Relaxed point defects in Zn2SnO4 (Imma)

Each is one defect in a periodic cell, named by the atoms that it adds and removes. Nearby atoms may have rearranged, and its site needn't be the most stable one. Unless it was free, the lattice is the bulk crystal's, which may come from another functional.

One interstitial Al atom (AlO48Sn12Zn24, charge +3), loosely relaxed in r2SCAN:
85
Lattice="5.9956 0 -8.6742 5.9956 0 8.6742 2.9978 -9.3523 4.3371" pbc="T T T"
Zn 6.015 -1.459 -5.531
O 7.565 -4.678 -4.408
O 4.404 -1.584 -4.339
O 7.596 -1.554 -4.343
Sn 3.005 -0.009 -4.314
Zn 6.108 -4.678 -2.952
O 8.998 -6.351 -2.371
O 8.997 -3.004 -2.37
O 8.989 -9.221 -2.312
O 3.007 -0.151 -2.29
O 8.989 -0.135 -2.314
Zn 7.502 -7.807 -2.175
Zn 7.501 -1.547 -2.176
Zn 4.502 -1.583 -2.126
O 6.063 -6.333 -1.971
O 6.065 -3.022 -1.97
O 5.997 -0.134 -2.008
Zn 8.981 -4.678 -1.501
O 7.425 -7.805 0.033
O 10.562 -7.803 0.012
Sn 11.935 -6.273 0.041
O 4.688 -4.677 -0.023
Sn 11.934 -3.088 0.043
O 1.373 -1.567 -0.006
O 4.623 -1.562 0.011
O 10.567 -1.55 0.015
O 7.426 -1.548 0.032
Sn 6.051 -6.269 0.053
O 7.589 -4.678 0.114
O 10.404 -4.68 0.113
Sn 6.051 -3.085 0.053
Zn 9.002 -7.887 1.24
Zn 2.991 -1.493 1.171
Zn 9.002 -1.464 1.24
Al 8.995 -4.675 1.253
Zn 4.294 -4.679 1.943
Zn 1.687 -4.679 1.95
O 5.919 -6.2 2.074
O 12.073 -6.2 2.066
O 5.916 -3.152 2.074
O 12.073 -3.153 2.066
O 2.995 -6.167 2.233
O 2.994 -3.189 2.232
O 9.007 -6.097 2.272
O 9.005 -3.252 2.272
Zn 11.378 -4.677 2.942
Zn 6.569 -4.675 2.981
Zn 5.982 -7.898 3.148
Zn 12.01 -7.896 3.14
Zn 5.98 -1.456 3.149
O 4.394 -7.798 4.328
O 7.599 -7.769 4.331
O 10.399 -7.768 4.333
O 13.588 -7.798 4.333
Sn 2.996 -6.258 4.268
O 4.432 -4.678 4.26
Sn 2.996 -3.1 4.268
O 4.39 -1.555 4.33
O 7.597 -1.584 4.33
Sn 9.002 -9.345 4.36
Sn 8.997 -6.255 4.358
Sn 8.997 -3.096 4.358
O 7.618 -4.676 4.513
O 10.381 -4.675 4.512
Zn 5.866 -4.677 5.726
O 9.001 -9.204 6.384
O 8.995 -6.347 6.396
O 8.998 -3.008 6.398
Zn 4.499 -7.814 6.48
Zn 7.491 -7.774 6.532
Zn 10.493 -7.769 6.547
Zn 7.493 -1.583 6.529
Zn 4.498 -1.542 6.483
O 6 -9.226 6.623
O 6.001 -0.133 6.625
O 11.992 -9.217 6.667
O 5.931 -6.335 6.692
O 5.932 -3.021 6.694
Zn 8.985 -4.677 7.415
O 7.301 -4.679 8.649
Sn 5.992 -9.35 8.659
O 7.375 -7.787 8.67
O 10.619 -7.792 8.685
Zn 8.989 -7.864 9.849
Sn 8.99 -9.347 12.997

One interstitial Al atom (AlO48Sn12Zn24, charge +1), loosely relaxed in r2SCAN:
85
Lattice="5.9956 0 -8.6742 5.9956 0 8.6742 2.9978 -9.3523 4.3371" pbc="T T T"
Sn 6.007 -0.006 -8.595
Zn 6.035 -1.526 -5.507
O 7.677 -4.668 -4.321
O 7.659 -1.553 -4.309
O 4.443 -1.545 -4.302
Zn 6.008 -4.669 -3.212
O 6.004 -6.482 -2.399
O 9.101 -6.31 -2.292
O 9.074 -3.017 -2.301
O 9.029 -0.103 -2.303
O 9.083 -9.204 -2.23
Zn 4.531 -1.685 -2.164
Zn 7.563 -1.622 -2.154
O 3.062 -0.12 -2.248
Zn 10.521 -1.544 -2.115
O 6.033 -0.256 -2.061
Zn 7.638 -7.693 -2.002
O 6.084 -3.099 -2.028
Zn 9 -4.65 -1.227
Sn 4.901 -6.209 -0.666
O 4.284 -4.18 -0.133
Sn 5.953 -0.034 -0.056
O 10.681 -7.825 -0.043
O 7.448 -4.743 0.029
O 10.606 -4.688 -0.001
Sn 6.086 -3.174 0.032
O 1.417 -1.555 0.041
O 4.63 -1.551 -0.031
O 7.424 -1.575 0.014
O 10.597 -1.548 0.031
Sn 6.07 -9.304 0.067
O 7.521 -7.701 0.146
Sn 12.022 -6.243 0.058
Sn 11.988 -3.085 0.083
Al 7.432 -6.151 1.087
Zn 9.258 -8.082 1.206
Zn 9.025 -1.62 1.244
Zn 3.057 -1.547 1.195
Zn 4.019 -4.628 1.708
O 11.914 -6.119 2.08
Zn 10.316 -4.67 2.062
O 11.9 -3.198 2.103
O 5.787 -3.114 2.053
O 8.876 -6.273 2.161
O 6.048 -6.206 2.156
O 2.968 -6.153 2.304
Zn 13.293 -4.645 2.341
O 8.924 -3.254 2.261
O 2.862 -3.178 2.329
Zn 12.088 -7.802 3.103
Zn 6.062 -1.433 3.129
Zn 5.995 -7.888 3.206
Zn 6.231 -4.579 3.16
O 10.364 -7.817 4.172
O 10.358 -4.693 4.24
Sn 8.997 -3.079 4.244
O 13.648 -7.788 4.346
Sn 3.056 -6.238 4.344
Sn 9.005 -6.233 4.321
Sn 3.078 -3.105 4.339
O 7.629 -1.549 4.319
Sn 3.085 -0.024 4.328
O 4.428 -7.8 4.386
O 7.631 -7.768 4.392
O 4.511 -4.672 4.356
O 4.48 -1.564 4.367
O 7.592 -4.694 4.503
Zn 5.939 -4.681 5.834
Zn 10.824 -8.157 6.079
O 9.121 -9.204 6.3
O 8.963 -2.935 6.267
Zn 4.63 -7.818 6.482
O 9.141 -6.246 6.452
Zn 7.503 -1.513 6.491
O 6.14 -9.25 6.635
Zn 7.671 -7.78 6.603
O 12.239 -9.307 6.689
O 6.107 -6.375 6.699
O 6.03 -2.995 6.721
O 6.016 -0.137 6.717
Zn 8.673 -4.47 7.327
O 10.404 -8.163 8.615
O 7.436 -7.784 8.714
O 7.362 -4.657 8.765
Zn 8.997 -7.882 9.966

One interstitial Al atom (AlO48Sn12Zn24, charge +2, atomic moments summing to 0.8 μB), loosely relaxed in r2SCAN:
85
Lattice="5.9956 0 -8.6742 5.9956 0 8.6742 2.9978 -9.3523 4.3371" pbc="T T T"
Sn 5.98 -0.008 -8.603
Zn 6.04 -1.543 -5.529
O 7.647 -4.668 -4.361
O 7.649 -1.561 -4.331
O 4.46 -1.528 -4.276
Zn 6.052 -4.651 -3.245
O 6.017 -6.479 -2.339
O 9.078 -6.313 -2.29
O 9.045 -3.018 -2.322
O 9.019 -0.108 -2.328
O 9.097 -9.215 -2.241
Zn 7.561 -1.624 -2.158
O 3.052 -0.055 -2.229
Zn 4.532 -1.596 -2.141
Zn 7.699 -7.723 -1.957
O 6.033 -3.106 -2.036
O 6.041 -0.246 -2.029
Zn 8.998 -4.645 -1.25
Sn 4.676 -6.253 -0.87
O 10.668 -7.833 -0.076
Sn 11.987 -6.238 0.01
O 7.416 -4.766 0.002
O 10.559 -4.691 0.016
O 4.369 -4.462 0.002
Sn 6.04 -3.195 -0.005
O 1.38 -1.573 0.033
O 4.604 -1.595 -0.021
O 7.407 -1.597 0.023
O 10.557 -1.555 0.024
Sn 5.934 -0.054 -0.023
Sn 6.06 -9.284 0.09
O 7.529 -7.734 0.13
Sn 11.935 -3.095 0.058
Al 7.441 -6.201 1.019
Zn 9.304 -8.086 1.229
Zn 9.008 -1.686 1.244
Zn 3.009 -1.589 1.213
O 11.927 -6.12 2.04
O 5.811 -3.074 2.027
O 8.862 -6.27 2.149
O 6.1 -6.033 2.139
Zn 4.377 -4.724 2.057
Zn 10.387 -4.693 2.105
O 11.884 -3.213 2.09
Zn 13.408 -4.652 2.233
O 2.971 -6.153 2.306
O 8.846 -3.317 2.341
O 2.944 -3.238 2.291
O 9.271 -0.011 2.384
Zn 7.045 -4.297 2.733
Zn 12.108 -7.796 3.033
Zn 6.045 -1.402 3.147
Zn 5.971 -7.769 3.185
O 10.364 -7.807 4.134
Sn 3.008 -6.245 4.349
Sn 9.002 -6.24 4.318
O 4.44 -4.691 4.295
O 10.377 -4.701 4.265
Sn 3.065 -3.112 4.308
Sn 9.075 -3.056 4.346
O 7.651 -1.523 4.34
Sn 3.073 -0.032 4.304
O 4.399 -7.798 4.359
O 7.626 -7.767 4.394
O 13.598 -7.802 4.365
O 4.473 -1.561 4.353
O 7.643 -4.667 4.519
Zn 5.91 -4.678 5.651
Zn 11.008 -8.244 5.897
O 9.192 -9.145 6.322
Zn 4.643 -7.812 6.434
O 8.996 -2.883 6.354
O 9.071 -6.169 6.477
Zn 4.515 -1.572 6.522
Zn 7.488 -1.49 6.52
O 6.144 -9.261 6.608
Zn 7.629 -7.784 6.573
O 6.086 -6.349 6.654
O 6.027 -3.028 6.692
O 5.982 -0.147 6.708
Zn 8.625 -4.367 7.42
O 7.429 -7.779 8.679
O 10.489 -7.97 8.793
O 7.324 -4.652 8.771
Zn 8.913 -7.863 10.018
